Relaxed structures: Pnma Ni2Ge(101) on I41/amd Zr9S2(101)

3 cells of Ni2Ge(101) on 1 of Zr9S2(101), with [1-1-1] along [010]; the film is strained by +4.3% and +1.5% in the plane and −3.5% along its normal. The learned potential PET-MAD placed the film on the substrate, for up to three pairs of terminations. DFT then relaxed up to 6 Å on each side of the interface, with the rest of the substrate held and the rest of the film rigid, and the same atoms of each slab alone.

The interface (36 Ge, 72 Ni, 16 S and 72 Zr atoms), relaxed in r2SCAN+rVV10:
196
Lattice="9.7849 0 0 4.8924 10.77 0 0 0 43.2" pbc="T T F"
Zr 4.89 6.021 7.301
S 7.021 7.447 7.345
S 12.542 7.45 7.343
Zr 4.891 8.968 7.438
Zr 1.551 1.039 7.789
Zr 8.226 1.032 7.789
Zr 7.952 5.199 8.203
Zr 11.615 5.198 8.207
Zr 7.941 9.459 8.8
Zr 11.62 9.461 8.803
Zr 4.89 1.233 8.99
S 2.635 2.974 9.14
S 7.146 2.974 9.138
Zr 9.784 2.884 9.704
Zr 4.893 4.324 9.658
Zr 3.42 7.115 9.984
Zr 6.36 7.112 9.982
Zr 4.892 10.328 9.977
Zr 9.788 6.308 10.261
Zr 2.477 1.188 10.973
Zr 7.303 1.19 10.974
Zr 2.177 4.428 11.348
Zr 7.606 4.429 11.346
S 7.134 9.399 11.295
S 12.433 9.4 11.296
Zr 9.783 9.914 11.466
Zr 4.892 2.126 12.502
Zr 4.892 5.807 12.509
Zr 8.039 7.351 12.584
Zr 11.53 7.351 12.584
Zr 9.785 1.806 12.665
Zr 4.892 8.894 12.658
Zr 9.785 4.774 13.566
Zr 7.634 10.294 13.829
Zr 11.936 10.294 13.829
S 2.662 5.312 13.866
S 7.123 5.312 13.866
Zr 2.446 2.759 14.139
Zr 7.339 2.759 14.139
Zr 9.785 8.302 14.844
Zr 4.892 4.409 15.219
Zr 3.458 7.589 15.208
Zr 6.327 7.589 15.208
Zr 4.892 1.111 15.434
Zr 4.892 10.42 15.649
S 2.23 1.038 16.045
S 7.555 1.038 16.045
Zr 9.785 2.664 16.109
Zr 8.106 5.383 16.333
Zr 11.464 5.383 16.333
Zr 8.039 9.573 16.942
Zr 11.53 9.573 16.942
Zr 3.214 2.993 17.551
Zr 6.571 2.993 17.551
Zr 4.892 5.712 17.775
S 7.123 7.338 17.839
S 12.447 7.338 17.839
Zr 4.892 8.727 18.235
Zr 9.785 7.265 18.45
Zr 1.442 0.783 18.638
Zr 8.374 0.78 18.618
Zr 9.783 4.003 18.655
Zr 4.864 0.011 19.009
Zr 7.363 5.654 19.771
Zr 12.239 5.676 19.814
S 2.21 3.125 20.02
S 7.52 3.102 19.963
Zr 11.884 8.785 20.087
Zr 7.715 8.807 20.151
Zr 4.866 3.669 20.342
Zr 6.611 1.007 21.088
Zr 4.918 10.26 21.126
Zr 3.077 1.034 21.217
Zr 9.735 2.481 21.237
Zr 4.978 6.625 21.251
Zr 9.838 6.2 21.448
S 12.521 9.7 22.429
Zr 7.133 3.971 22.506
S 7.227 9.735 22.615
Zr 2.529 4.006 22.651
Zr 9.909 9.574 22.674
Zr 7.771 7.109 23.049
Zr 12.153 7.154 23.229
Zr 4.782 1.998 23.406
Zr 1.283 1.127 23.746
Zr 7.766 1.159 23.73
Zr 5.013 8.757 23.72
Ge 9.618 3.761 23.751
Zr 5.045 5.338 24.06
Ni 10.024 6.085 24.386
Ni 12.127 9.467 24.686
Ni 7.877 9.719 24.86
Ni 7.788 4.968 25
Ni 5.352 0.208 25.325
Ni 1.48 3.016 25.341
Ni 6.37 2.968 25.256
Ge 12.086 5.213 25.275
Ge 9.887 8.482 25.322
Ni 3.878 3.522 25.466
Ge 6.707 7.112 25.465
Ni 4.334 7.17 25.512
Ge 14.161 10.76 25.547
Ge 3.284 1.276 25.697
Ni 8.86 2.478 25.728
Ni 11.829 7.376 25.942
Ni 5.723 9.098 26.357
Ni 9.862 4.602 26.718
Ge 7.014 1.092 26.782
Ni 1.36 0.817 26.851
Ge 5.438 4.528 26.976
Ni 8.075 8.188 26.958
Ni 11.353 9.532 27.199
Ni 4.937 2.163 27.271
Ge 13.444 8.365 27.344
Ni 3.423 5.722 27.392
Ni 8.808 10.54 27.422
Ni 2.33 3.318 27.513
Ni 10.165 6.977 27.474
Ni 7.445 3.416 27.652
Ge 8.105 5.843 27.72
Ni 5.78 6.863 27.69
Ge 9.836 2.48 27.905
Ni 13.802 10.7 27.856
Ge 6.728 9.656 28.28
Ge 11.32 5.221 28.739
Ge 3.245 1.617 28.834
Ge 9.762 8.822 28.824
Ni 5.804 0.493 28.996
Ni 4.157 3.997 29.079
Ni 12.173 7.598 29.112
Ni 0.984 0.77 29.404
Ni 9.164 4.28 29.37
Ni 6.588 5.154 29.434
Ni 7.583 7.688 29.389
Ni 8.224 1.676 29.498
Ni 4.894 8.734 29.464
Ge 6.155 2.815 29.648
Ge 4.499 6.372 29.673
Ge 12.625 10.038 29.753
Ni 1.768 3.141 29.943
Ni 9.922 6.731 29.943
Ni 8.291 10.321 29.943
Ni 4.257 2.043 30.894
Ni 2.626 5.633 30.894
Ni 10.78 9.223 30.894
Ge 9.726 2.284 31.184
Ge 8.095 5.873 31.184
Ge 6.464 9.463 31.184
Ni 6.636 0.961 31.382
Ni 7.685 3.529 31.362
Ni 5.005 4.551 31.382
Ni 6.054 7.119 31.362
Ni 13.159 8.141 31.382
Ni 14.208 10.709 31.362
Ni 1.956 1.033 31.762
Ni 10.11 4.623 31.762
Ni 8.479 8.213 31.762
Ge 2.829 3.568 32.006
Ge 10.983 7.158 32.006
Ge 9.352 10.748 32.006
Ge 5.94 2.812 32.798
Ge 4.309 6.402 32.798
Ge 12.463 9.992 32.798
Ni 8.363 1.652 33.071
Ni 6.732 5.242 33.071
Ni 5.101 8.832 33.071
Ni 3.753 1.832 33.355
Ni 11.907 5.422 33.355
Ni 10.276 9.012 33.355
Ni 11.007 2.851 33.549
Ni 9.376 6.441 33.549
Ni 7.745 10.031 33.549
Ge 0.769 0.473 33.852
Ni 6.054 0.713 33.897
Ge 8.923 4.063 33.852
Ni 4.423 4.303 33.897
Ge 7.293 7.653 33.852
Ni 12.577 7.893 33.897
Ni 7.025 3.165 34.836
Ni 5.394 6.755 34.836
Ni 13.548 10.345 34.836
Ni 2.41 1.22 35.279
Ni 9.389 2.088 35.255
Ni 10.564 4.81 35.279
Ni 7.758 5.678 35.255
Ni 8.934 8.4 35.279
Ni 6.127 9.268 35.255
Ge 2.696 3.517 35.418
Ge 10.85 7.107 35.418
Ge 9.22 10.697 35.418
Ni 4.82 2.331 35.529
Ni 3.189 5.921 35.529
Ni 11.343 9.511 35.529
Ge 7.26 1.112 35.921
Ge 5.63 4.702 35.921
Ge 3.999 8.292 35.921

The slab of I41/amd Zr9S2(101) alone (16 S and 72 Zr atoms), relaxed in r2SCAN+rVV10:
88
Lattice="9.7849 0 0 4.8924 10.77 0 0 0 30.24" pbc="T T F"
Zr 4.89 6.021 6.844
S 7.021 7.447 6.887
S 12.542 7.45 6.886
Zr 4.891 8.968 6.98
Zr 1.551 1.039 7.331
Zr 8.226 1.032 7.331
Zr 7.952 5.199 7.745
Zr 11.615 5.198 7.749
Zr 7.941 9.459 8.342
Zr 11.62 9.461 8.345
Zr 4.89 1.233 8.532
S 2.635 2.974 8.682
S 7.146 2.974 8.68
Zr 9.784 2.884 9.246
Zr 4.893 4.324 9.2
Zr 3.42 7.115 9.526
Zr 6.36 7.112 9.524
Zr 4.892 10.328 9.519
Zr 9.788 6.308 9.803
Zr 2.477 1.188 10.515
Zr 7.303 1.19 10.516
S 7.134 9.399 10.837
S 12.433 9.4 10.838
Zr 2.177 4.428 10.89
Zr 7.606 4.429 10.888
Zr 9.783 9.914 11.008
Zr 4.892 2.126 12.044
Zr 4.892 5.807 12.051
Zr 8.039 7.351 12.126
Zr 11.53 7.351 12.126
Zr 9.785 1.806 12.207
Zr 4.892 8.894 12.2
Zr 9.785 4.774 13.108
S 2.662 5.312 13.408
S 7.123 5.312 13.408
Zr 7.634 10.294 13.371
Zr 11.936 10.294 13.371
Zr 2.446 2.759 13.681
Zr 7.339 2.759 13.681
Zr 9.785 8.302 14.386
Zr 3.458 7.589 14.75
Zr 6.327 7.589 14.75
Zr 4.892 4.409 14.761
Zr 4.892 1.111 14.976
Zr 4.892 10.42 15.191
S 2.23 1.038 15.587
S 7.555 1.038 15.587
Zr 9.785 2.664 15.651
Zr 8.106 5.383 15.875
Zr 11.464 5.383 15.875
Zr 8.039 9.573 16.484
Zr 11.53 9.573 16.484
Zr 3.214 2.993 17.093
Zr 6.571 2.993 17.093
Zr 4.892 5.712 17.317
S 7.123 7.338 17.381
S 12.447 7.338 17.381
Zr 4.892 8.727 17.777
Zr 9.785 7.265 17.992
Zr 1.435 0.758 18.198
Zr 8.351 0.76 18.197
Zr 9.788 3.97 18.24
Zr 4.889 0.095 18.593
Zr 7.357 5.636 19.307
Zr 12.218 5.633 19.301
S 2.236 3.047 19.526
S 7.553 3.048 19.525
Zr 7.672 8.859 19.643
Zr 11.901 8.861 19.642
Zr 4.898 3.619 19.918
Zr 4.892 6.759 20.48
Zr 4.898 10.124 20.755
Zr 3.095 1.026 20.891
Zr 6.705 1.023 20.896
Zr 9.783 2.37 20.874
Zr 9.79 6.309 20.913
Zr 9.793 9.327 21.853
Zr 2.457 3.99 22.058
Zr 7.334 4.003 22.056
S 7.119 9.707 22.18
S 12.462 9.702 22.189
Zr 7.198 7.169 22.314
Zr 12.368 7.164 22.31
Zr 4.891 2.387 22.813
Zr 4.882 5.304 23.136
Zr 1.437 1.11 23.312
Zr 8.357 1.111 23.308
Zr 4.898 9.064 23.572

The strained slab of Pnma Ni2Ge(101) alone (36 Ge and 72 Ni atoms), relaxed in r2SCAN+rVV10:
108
Lattice="9.7849 0 0 4.8924 10.77 0 0 0 24" pbc="T T F"
Ge 0.345 0.441 6.545
Ge 8.501 4.03 6.544
Ge 6.87 7.621 6.549
Ge 3.264 1.625 6.868
Ni 10.936 2.825 6.884
Ge 11.418 5.215 6.869
Ni 9.306 6.416 6.884
Ge 9.788 8.805 6.865
Ni 7.676 10.004 6.885
Ni 5.169 0.324 7.057
Ni 6.395 3.072 7.141
Ni 3.539 3.913 7.058
Ni 4.764 6.663 7.141
Ni 11.693 7.503 7.057
Ni 12.916 10.253 7.141
Ni 8.748 1.988 7.616
Ni 7.119 5.577 7.615
Ni 5.486 9.169 7.615
Ni 1.619 0.884 8.533
Ge 6.814 1.082 8.484
Ni 9.772 4.474 8.533
Ge 5.184 4.672 8.483
Ni 8.147 8.066 8.534
Ge 13.338 8.263 8.484
Ni 4.696 2.274 8.757
Ni 3.066 5.864 8.757
Ni 11.217 9.453 8.755
Ni 2.236 3.333 9.036
Ni 10.391 6.922 9.036
Ni 8.759 10.514 9.036
Ni 7.412 3.511 9.345
Ni 5.784 7.101 9.345
Ni 13.936 10.691 9.345
Ge 9.855 2.359 9.614
Ge 8.224 5.949 9.613
Ge 6.594 9.539 9.612
Ge 3.2 1.619 10.409
Ge 11.355 5.208 10.409
Ge 9.724 8.799 10.409
Ni 5.732 0.564 10.573
Ni 4.101 4.155 10.573
Ni 12.255 7.745 10.573
Ni 1.024 0.628 11.027
Ni 9.177 4.218 11.027
Ni 7.547 7.809 11.027
Ni 8.148 1.65 11.059
Ni 6.517 5.24 11.059
Ni 4.886 8.829 11.058
Ge 6.087 2.883 11.237
Ge 4.457 6.473 11.236
Ge 12.611 10.063 11.238
Ni 1.75 3.137 11.521
Ni 9.904 6.727 11.521
Ni 8.273 10.317 11.521
Ni 4.239 2.038 12.472
Ni 2.608 5.628 12.472
Ni 10.762 9.218 12.472
Ge 9.708 2.279 12.762
Ge 8.077 5.869 12.762
Ge 6.446 9.459 12.762
Ni 7.667 3.524 12.94
Ni 6.036 7.114 12.94
Ni 14.19 10.704 12.94
Ni 6.618 0.956 12.96
Ni 4.987 4.546 12.96
Ni 13.141 8.136 12.96
Ni 1.938 1.028 13.339
Ni 10.092 4.619 13.339
Ni 8.461 8.209 13.339
Ge 2.811 3.563 13.584
Ge 10.965 7.153 13.584
Ge 9.334 10.743 13.584
Ge 5.922 2.807 14.376
Ge 4.291 6.397 14.376
Ge 12.445 9.987 14.376
Ni 8.345 1.647 14.649
Ni 6.714 5.237 14.649
Ni 5.083 8.827 14.649
Ni 3.735 1.827 14.933
Ni 11.889 5.417 14.933
Ni 10.258 9.007 14.933
Ni 10.989 2.846 15.127
Ni 9.358 6.436 15.127
Ni 7.727 10.026 15.127
Ge 0.751 0.468 15.43
Ge 8.905 4.058 15.43
Ge 7.275 7.648 15.43
Ni 6.036 0.709 15.475
Ni 4.405 4.299 15.475
Ni 12.559 7.889 15.475
Ni 7.007 3.161 16.414
Ni 5.376 6.751 16.414
Ni 13.53 10.341 16.414
Ni 9.371 2.083 16.833
Ni 7.74 5.673 16.833
Ni 6.109 9.264 16.833
Ni 2.392 1.216 16.857
Ni 10.546 4.806 16.857
Ni 8.916 8.396 16.857
Ge 2.678 3.512 16.996
Ge 10.832 7.102 16.996
Ge 9.202 10.692 16.996
Ni 4.802 2.326 17.107
Ni 3.171 5.916 17.107
Ni 11.325 9.506 17.107
Ge 7.242 1.107 17.499
Ge 5.612 4.697 17.499
Ge 3.981 8.287 17.499

The interface (36 Ge, 72 Ni, 16 S and 72 Zr atoms), relaxed in r2SCAN+rVV10:
196
Lattice="9.7849 0 0 4.8924 10.77 0 0 0 43.2" pbc="T T F"
Zr 4.89 6.021 7.381
S 7.021 7.447 7.425
S 12.542 7.45 7.423
Zr 4.891 8.968 7.518
Zr 1.551 1.039 7.869
Zr 8.226 1.032 7.869
Zr 7.952 5.199 8.283
Zr 11.615 5.198 8.287
Zr 7.941 9.459 8.88
Zr 11.62 9.461 8.883
Zr 4.89 1.233 9.07
S 2.635 2.974 9.22
S 7.146 2.974 9.218
Zr 4.893 4.324 9.738
Zr 9.784 2.884 9.784
Zr 3.42 7.115 10.063
Zr 6.36 7.112 10.062
Zr 4.892 10.328 10.057
Zr 9.788 6.308 10.341
Zr 2.477 1.188 11.052
Zr 7.303 1.19 11.054
Zr 2.177 4.428 11.428
Zr 7.606 4.429 11.426
S 7.134 9.399 11.375
S 12.433 9.4 11.376
Zr 9.783 9.914 11.545
Zr 4.892 2.126 12.582
Zr 4.892 5.807 12.589
Zr 9.785 1.806 12.745
Zr 8.039 7.351 12.663
Zr 11.53 7.351 12.663
Zr 4.892 8.894 12.738
Zr 9.785 4.774 13.646
S 2.662 5.312 13.945
S 7.123 5.312 13.945
Zr 7.634 10.294 13.909
Zr 11.936 10.294 13.909
Zr 2.446 2.759 14.218
Zr 7.339 2.759 14.218
Zr 9.785 8.302 14.924
Zr 4.892 4.409 15.299
Zr 3.458 7.589 15.288
Zr 6.327 7.589 15.288
Zr 4.892 1.111 15.514
Zr 4.892 10.42 15.729
S 2.23 1.038 16.125
S 7.555 1.038 16.125
Zr 9.785 2.664 16.189
Zr 8.106 5.383 16.413
Zr 11.464 5.383 16.413
Zr 8.039 9.573 17.022
Zr 11.53 9.573 17.022
Zr 3.214 2.993 17.631
Zr 6.571 2.993 17.631
Zr 4.892 5.712 17.855
S 7.123 7.338 17.919
S 12.447 7.338 17.919
Zr 4.892 8.727 18.315
Zr 9.785 7.265 18.53
Zr 1.395 0.768 18.694
Zr 8.333 0.76 18.736
Zr 9.778 4.006 18.782
Zr 4.904 0.06 19.016
Zr 7.35 5.666 19.871
Zr 12.245 5.703 19.852
S 2.205 3.11 20.044
S 7.534 3.098 20.099
Zr 7.746 8.771 20.175
Zr 11.805 8.845 20.228
Zr 4.878 3.701 20.445
Zr 3.16 1.006 21.181
Zr 4.851 10.154 21.217
Zr 9.757 2.345 21.321
Zr 6.592 1.082 21.363
Zr 4.952 6.67 21.352
Zr 9.795 6.247 21.461
S 7.168 9.635 22.491
Zr 2.297 4.085 22.561
Zr 7.264 3.953 22.722
S 12.461 9.775 22.678
Zr 12.126 7.199 23.119
Zr 9.832 9.843 23.234
Zr 4.581 2.327 23.347
Zr 7.717 7.09 23.274
Zr 1.702 1.051 23.816
Ni 9.884 3.499 23.841
Zr 8.45 1.139 23.869
Zr 5.112 8.661 23.92
Zr 4.692 5.498 24.169
Ni 11.434 5.385 24.939
Ni 12.583 9.386 24.972
Ni 2.756 3.096 25.214
Ge 5.954 1.212 25.288
Ge 7.186 5.122 25.285
Ge 8.328 8.921 25.338
Ni 3.627 0.622 25.563
Ni 5.314 3.496 25.664
Ni 3.492 7.058 25.732
Ni 5.268 10.494 25.711
Ni 7.692 2.829 25.817
Ni 6.55 7.435 25.753
Ge 11.019 7.661 25.794
Ni 8.984 6.462 25.975
Ge 9.857 4.03 26.119
Ni 10.411 9.911 26.113
Ge 8.14 0.408 26.544
Ge 1.678 1.353 26.783
Ge 3.29 4.857 26.754
Ge 4.771 8.474 26.993
Ni 5.529 5.696 27.158
Ni 7.115 9.49 27.277
Ni 3.975 2.288 27.36
Ni 10.888 5.828 27.524
Ni 12.293 9.093 27.532
Ni 9.357 2.232 27.581
Ni 8.054 4.706 27.635
Ni 6.297 1.149 27.728
Ni 9.613 8.247 27.718
Ge 7.628 7.029 27.916
Ni 1.836 3.413 27.997
Ge 6.048 3.478 27.962
Ge 9.176 10.639 27.961
Ni 3.405 6.804 28.2
Ni 4.962 10.538 28.205
Ni 2.415 0.794 28.97
Ni 4.104 4.334 28.989
Ni 5.775 7.886 29.033
Ge 9.69 4.045 29.262
Ge 11.262 7.622 29.28
Ge 7.959 0.475 29.358
Ni 7.65 2.82 29.547
Ni 9.241 6.358 29.546
Ni 10.85 9.969 29.532
Ni 4.846 1.802 29.642
Ni 6.498 5.377 29.582
Ni 8.118 8.984 29.614
Ni 10.015 1.725 29.937
Ni 11.651 5.288 29.905
Ni 13.286 8.904 29.892
Ge 2.743 2.783 30.197
Ge 4.374 6.373 30.197
Ge 6.005 9.963 30.197
Ge 5.843 3.518 30.985
Ge 7.474 7.108 30.985
Ge 9.105 10.698 30.985
Ni 6.684 1.084 31.288
Ni 8.315 4.674 31.288
Ni 9.946 8.264 31.288
Ni 2.014 0.937 31.586
Ni 10.792 3.504 31.622
Ni 3.645 4.527 31.586
Ni 12.423 7.094 31.622
Ni 5.276 8.117 31.586
Ni 14.054 10.684 31.622
Ge 8.776 2.27 31.902
Ge 10.407 5.86 31.902
Ge 12.038 9.45 31.902
Ni 4.418 2.005 32.133
Ni 6.048 5.595 32.133
Ni 7.679 9.185 32.133
Ni 6.928 3.138 32.998
Ni 8.558 6.728 32.998
Ni 10.189 10.318 32.998
Ge 2.56 2.862 33.324
Ge 4.191 6.452 33.324
Ge 5.822 10.042 33.324
Ni 7.751 0.597 33.54
Ni 9.382 4.187 33.54
Ni 11.013 7.777 33.54
Ni 10.31 1.617 33.566
Ni 11.941 5.207 33.566
Ni 13.571 8.797 33.566
Ni 3.046 0.476 33.783
Ni 4.677 4.066 33.783
Ni 6.308 7.656 33.783
Ge 5.527 1.603 34.206
Ge 7.157 5.193 34.206
Ge 8.788 8.783 34.206
Ni 11.081 3.434 35.306
Ni 12.711 7.024 35.306
Ni 14.342 10.614 35.306
Ge 8.835 2.28 35.358
Ni 3.667 2.364 35.439
Ge 10.465 5.87 35.358
Ni 5.298 5.954 35.439
Ni 6.929 9.544 35.439
Ge 12.096 9.46 35.358
Ni 6.377 3.387 35.505
Ni 8.008 6.977 35.505
Ni 9.639 10.567 35.505
Ni 7.036 0.931 35.835
Ge 1.774 1.058 35.824
Ni 8.667 4.521 35.835
Ge 3.404 4.648 35.824
Ni 10.297 8.111 35.835
Ge 5.035 8.238 35.824

The strained slab of Pnma Ni2Ge(101) alone (36 Ge and 72 Ni atoms), relaxed in r2SCAN+rVV10:
108
Lattice="9.7849 0 0 4.8924 10.77 0 0 0 24" pbc="T T F"
Ni 9.676 1.859 6.72
Ni 11.307 5.449 6.72
Ni 12.937 9.039 6.72
Ge 5.199 1.7 6.764
Ge 6.83 5.29 6.764
Ge 8.46 8.88 6.764
Ni 2.193 2.983 7.088
Ni 3.824 6.573 7.088
Ni 5.455 10.163 7.088
Ni 3.291 0.401 7.169
Ge 7.895 0.5 7.197
Ni 4.921 3.991 7.169
Ge 9.526 4.09 7.197
Ni 6.552 7.581 7.169
Ge 11.156 7.68 7.197
Ni 7.25 2.938 7.291
Ni 8.881 6.528 7.291
Ni 10.512 10.118 7.291
Ge 1.395 1.186 8.348
Ge 3.026 4.776 8.348
Ge 4.657 8.366 8.348
Ni 3.914 2.279 8.771
Ni 5.545 5.869 8.771
Ni 7.175 9.459 8.771
Ni 6.425 1.146 9.011
Ni 8.974 2.172 9.031
Ni 8.056 4.736 9.011
Ni 10.605 5.762 9.031
Ni 9.687 8.326 9.011
Ni 12.236 9.352 9.031
Ge 6.016 3.49 9.304
Ge 7.647 7.08 9.304
Ge 9.278 10.67 9.304
Ni 1.663 3.231 9.598
Ni 3.293 6.821 9.598
Ni 4.924 10.411 9.598
Ni 2.474 0.751 10.425
Ni 4.105 4.341 10.425
Ni 5.736 7.931 10.425
Ge 7.951 0.491 10.69
Ge 9.582 4.081 10.69
Ge 11.213 7.671 10.69
Ni 4.891 1.808 11.015
Ni 7.567 2.836 10.988
Ni 6.522 5.398 11.015
Ni 9.198 6.426 10.988
Ni 8.153 8.988 11.015
Ni 10.829 10.015 10.988
Ni 9.992 1.724 11.311
Ni 11.622 5.314 11.311
Ni 13.253 8.904 11.311
Ge 2.731 2.803 11.609
Ge 4.362 6.393 11.609
Ge 5.992 9.983 11.609
Ge 5.831 3.538 12.397
Ge 7.462 7.128 12.397
Ge 9.093 10.718 12.397
Ni 6.672 1.103 12.7
Ni 8.303 4.693 12.7
Ni 9.934 8.283 12.7
Ni 2.002 0.956 12.998
Ni 10.78 3.524 13.034
Ni 3.633 4.546 12.998
Ni 12.411 7.114 13.034
Ni 5.264 8.136 12.998
Ni 14.042 10.704 13.034
Ge 8.764 2.289 13.314
Ge 10.395 5.879 13.314
Ge 12.026 9.469 13.314
Ni 4.405 2.024 13.545
Ni 6.036 5.614 13.545
Ni 7.667 9.204 13.545
Ni 6.915 3.157 14.41
Ni 8.546 6.747 14.41
Ni 10.177 10.337 14.41
Ge 2.548 2.881 14.736
Ge 4.178 6.471 14.736
Ge 5.809 10.061 14.736
Ni 7.739 0.616 14.952
Ni 10.297 1.637 14.978
Ni 9.37 4.206 14.952
Ni 11.928 5.227 14.978
Ni 11 7.796 14.952
Ni 13.559 8.817 14.978
Ni 3.034 0.496 15.195
Ni 4.665 4.086 15.195
Ni 6.296 7.676 15.195
Ge 5.514 1.622 15.618
Ge 7.145 5.212 15.618
Ge 8.776 8.802 15.618
Ni 11.069 3.453 16.718
Ni 12.699 7.043 16.718
Ni 14.33 10.633 16.718
Ge 8.822 2.3 16.77
Ge 10.453 5.89 16.77
Ge 12.084 9.48 16.77
Ni 3.655 2.383 16.851
Ni 6.365 3.406 16.917
Ni 5.286 5.973 16.851
Ni 7.996 6.996 16.917
Ni 6.917 9.563 16.851
Ni 9.627 10.586 16.917
Ni 7.024 0.95 17.247
Ge 1.761 1.078 17.237
Ni 8.655 4.54 17.247
Ge 3.392 4.668 17.237
Ni 10.285 8.13 17.247
Ge 5.023 8.258 17.237

The interface (36 Ge, 72 Ni, 16 S and 72 Zr atoms), relaxed in r2SCAN+rVV10:
196
Lattice="9.7849 0 0 4.8924 10.77 0 0 0 43.2" pbc="T T F"
Zr 4.89 10.245 7.235
Zr 3.502 7.364 7.286
Zr 6.29 7.367 7.287
Zr 9.787 5.54 7.749
Zr 2.532 1.271 8.217
Zr 7.251 1.271 8.224
S 12.452 9.518 8.447
S 7.112 9.521 8.455
Zr 2.506 4.438 8.59
Zr 7.285 4.438 8.588
Zr 9.784 9.847 8.774
Zr 9.788 2.403 9.135
Zr 4.893 2.104 9.597
Zr 7.977 7.347 9.646
Zr 11.587 7.346 9.642
Zr 4.895 6.026 9.696
Zr 4.892 8.968 9.83
Zr 9.787 4.923 10.719
Zr 7.595 10.335 10.949
Zr 11.972 10.334 10.945
S 2.695 5.335 11.063
S 7.091 5.33 11.062
Zr 7.418 2.748 11.229
Zr 2.368 2.753 11.234
Zr 9.784 8.422 11.864
Zr 4.895 4.381 12.338
Zr 6.327 7.633 12.359
Zr 13.237 7.635 12.358
Zr 4.892 1.111 12.565
Zr 4.892 10.42 12.78
S 2.23 1.038 13.176
S 7.555 1.038 13.176
Zr 9.785 2.664 13.241
Zr 8.106 5.383 13.464
Zr 11.464 5.383 13.464
Zr 8.039 9.573 14.074
Zr 11.53 9.573 14.074
Zr 3.214 2.993 14.683
Zr 6.571 2.993 14.683
Zr 4.892 5.712 14.906
S 7.123 7.338 14.971
S 12.447 7.338 14.971
Zr 4.892 8.727 15.367
Zr 9.785 7.265 15.582
Zr 1.434 0.787 15.808
Zr 8.351 0.787 15.808
Zr 9.785 3.967 15.796
Zr 4.892 0.074 16.171
Zr 7.339 5.618 16.877
Zr 12.231 5.618 16.877
S 2.23 3.064 17.15
S 7.555 3.064 17.15
Zr 7.634 8.853 17.187
Zr 11.936 8.853 17.187
Zr 4.892 3.602 17.45
Zr 3.147 1.026 18.432
Zr 6.638 1.026 18.432
Zr 4.892 6.571 18.351
Zr 4.892 10.252 18.358
Zr 9.785 2.569 18.506
Zr 9.785 6.251 18.514
Zr 9.781 9.262 19.45
Zr 2.757 3.945 19.68
Zr 6.97 3.963 19.669
S 12.447 9.749 19.711
S 7.124 9.776 19.732
Zr 7.404 7.233 20.034
Zr 12.159 7.206 20.025
Zr 8.325 1.296 20.949
Zr 4.894 1.972 20.865
Zr 1.473 1.299 20.989
Zr 4.889 8.789 21.023
Zr 9.701 4.15 21.309
Zr 4.845 5.576 21.318
S 7.469 5.485 21.752
S 11.93 5.451 21.771
Zr 8.085 9.626 22.218
Zr 11.435 9.646 22.162
Zr 9.784 6.971 22.422
S 6.623 1.262 22.755
Zr 6.618 3.684 23.322
S 2.112 1.111 23.38
Zr 2.893 3.684 23.392
Zr 12.956 7.328 23.37
Zr 5.015 10.091 23.471
Zr 6.622 7.295 23.604
Zr 9.578 2.342 23.913
Ni 4.852 5.451 23.978
Zr 4.49 0.929 24.062
Ge 8.9 5.13 24.472
Ge 10.048 8.864 24.473
Ni 10.96 6.32 25.139
Ni 12.404 9.621 25.09
Ni 7.607 9.549 25.167
Ni 4.834 3.38 25.273
Ni 1.81 1.317 25.483
Ni 8.713 7.229 25.528
Ge 6.478 1.776 25.575
Ni 6.694 5.428 25.569
Ni 4.991 8.707 25.598
Ni 8.133 3.27 25.741
Ge 11.194 3.885 25.741
Ni 3.36 5.207 25.781
Ge 9.437 0.297 25.909
Ge 12.851 7.492 26.097
Ni 10.236 10.551 26.173
Ge 6.794 7.864 26.74
Ni 9.406 4.892 26.913
Ni 10.871 8.339 26.925
Ge 3.393 0.755 27.053
Ni 7.84 1.182 27.27
Ni 10.131 2.333 27.346
Ni 3.036 3.119 27.344
Ge 5.138 4.469 27.285
Ni 6.273 10.227 27.354
Ni 4.807 6.814 27.529
Ni 13.32 9.457 27.531
Ni 11.606 5.913 27.576
Ni 8.603 9.216 27.742
Ni 5.365 2.012 27.77
Ni 7.14 5.782 27.94
Ge 9.396 6.907 27.985
Ge 7.97 3.363 28.14
Ge 11.232 10.372 28.248
Ge 11.088 3.961 28.847
Ge 9.517 0.395 28.879
Ge 12.692 7.563 28.908
Ni 2.093 1.44 29.074
Ni 3.698 5.066 29.143
Ni 5.332 8.683 29.186
Ni 4.53 0.338 29.544
Ni 6.146 3.939 29.526
Ni 8.95 5.029 29.51
Ni 10.456 8.51 29.488
Ni 7.228 1.459 29.575
Ni 7.852 7.576 29.631
Ge 4.114 2.697 29.744
Ge 7.381 9.886 29.714
Ge 5.776 6.334 29.789
Ni 9.589 2.478 30.022
Ni 11.22 6.069 30.022
Ni 12.851 9.659 30.022
Ni 2.294 3.577 30.973
Ni 3.925 7.167 30.973
Ni 5.556 10.757 30.973
Ge 7.763 3.336 31.262
Ge 9.394 6.926 31.262
Ge 11.025 10.516 31.262
Ni 5.722 2.091 31.441
Ni 7.352 5.681 31.441
Ni 8.983 9.271 31.441
Ni 3.042 1.069 31.46
Ni 4.673 4.659 31.46
Ni 6.304 8.249 31.46
Ni 8.146 0.997 31.84
Ni 9.777 4.587 31.84
Ni 11.408 8.177 31.84
Ge 10.65 2.052 32.084
Ge 12.281 5.642 32.084
Ge 13.912 9.232 32.084
Ge 3.977 2.808 32.877
Ge 5.608 6.398 32.877
Ge 7.239 9.988 32.877
Ni 4.769 0.378 33.15
Ni 6.4 3.968 33.15
Ni 8.03 7.558 33.15
Ni 0.159 0.198 33.434
Ni 1.789 3.788 33.434
Ni 3.42 7.378 33.434
Ni 9.043 2.769 33.627
Ni 10.674 6.359 33.627
Ni 12.305 9.949 33.627
Ge 6.96 1.557 33.931
Ge 8.591 5.147 33.931
Ge 10.222 8.737 33.931
Ni 2.46 1.317 33.975
Ni 4.091 4.907 33.975
Ni 5.721 8.496 33.975
Ni 5.062 2.455 34.915
Ni 6.693 6.045 34.915
Ni 8.324 9.635 34.915
Ni 7.426 3.532 35.334
Ni 9.056 7.122 35.334
Ni 10.687 10.712 35.334
Ni 8.601 0.81 35.358
Ni 10.232 4.4 35.358
Ni 11.863 7.99 35.358
Ge 10.518 2.103 35.497
Ge 12.149 5.693 35.497
Ge 13.78 9.283 35.497
Ni 2.857 3.289 35.607
Ni 4.488 6.879 35.607
Ni 6.119 10.469 35.607
Ge 3.667 0.918 35.999
Ge 5.297 4.508 35.999
Ge 6.928 8.098 35.999
